Relaxed structures: Ti8CO4

In Ti8CO4, one O atom in 8 (site 2 of 3) was replaced by H or N. All runs used one cell of 26 atoms, in which the atoms and the lattice relaxed.

H substituting for O (site 2 of 3) in Ti8CO4 (P-4m2), 1 in 8, relaxed in r2SCAN:
{"group": "I-42m", "cell": {"a": 5.949, "c": 16.944}, "sites": [["C", "4d", 0, 0.5, 0.25], ["H", "2a", 0, 0, 0], ["O", "2b", 0, 0, 0.5], ["O", "4e", 0, 0, 0.2511], ["O", "8i", 0.2479, 0.2479, 0.3749], ["Ti", "4e", 0, 0, 0.1195], ["Ti", "4e", 0, 0, 0.3801], ["Ti", "8h", 0, 0.5, 0.1259], ["Ti", "8i", 0.246, 0.246, 0.9979], ["Ti", "8i", 0.248, 0.248, 0.7535]]}

H substituting for O (site 2 of 3) in Ti8CO4 (P-4m2), 1 in 8, relaxed in PBEsol:
{"group": "I-42m", "cell": {"a": 5.903, "c": 16.852}, "sites": [["C", "4d", 0, 0.5, 0.25], ["H", "2a", 0, 0, 0], ["O", "2b", 0, 0, 0.5], ["O", "4e", 0, 0, 0.2514], ["O", "8i", 0.2491, 0.2491, 0.3756], ["Ti", "4e", 0, 0, 0.1221], ["Ti", "4e", 0, 0, 0.3797], ["Ti", "8h", 0, 0.5, 0.1264], ["Ti", "8i", 0.2467, 0.2467, 0.9973], ["Ti", "8i", 0.2476, 0.2476, 0.7549]]}

N substituting for O (site 2 of 3) in Ti8CO4 (P-4m2), 1 in 8, relaxed in r2SCAN:
{"group": "I-42m", "cell": {"a": 5.966, "c": 16.894}, "sites": [["C", "4d", 0, 0.5, 0.25], ["N", "2a", 0, 0, 0], ["O", "2b", 0, 0, 0.5], ["O", "4e", 0, 0, 0.25], ["O", "8i", 0.25, 0.25, 0.3749], ["Ti", "4e", 0, 0, 0.12], ["Ti", "4e", 0, 0, 0.3784], ["Ti", "8h", 0, 0.5, 0.1266], ["Ti", "8i", 0.2474, 0.2474, 0.9983], ["Ti", "8i", 0.2498, 0.2498, 0.7522]]}

N substituting for O (site 2 of 3) in Ti8CO4 (P-4m2), 1 in 8, relaxed in PBEsol:
{"group": "I-42m", "cell": {"a": 5.919, "c": 16.808}, "sites": [["C", "4d", 0, 0.5, 0.25], ["N", "2a", 0, 0, 0], ["O", "2b", 0, 0, 0.5], ["O", "4e", 0, 0, 0.2501], ["O", "8i", 0.25, 0.25, 0.8754], ["Ti", "4e", 0, 0, 0.1204], ["Ti", "4e", 0, 0, 0.3782], ["Ti", "8h", 0, 0.5, 0.127], ["Ti", "8i", 0.2475, 0.2475, 0.9975], ["Ti", "8i", 0.25, 0.25, 0.2535]]}
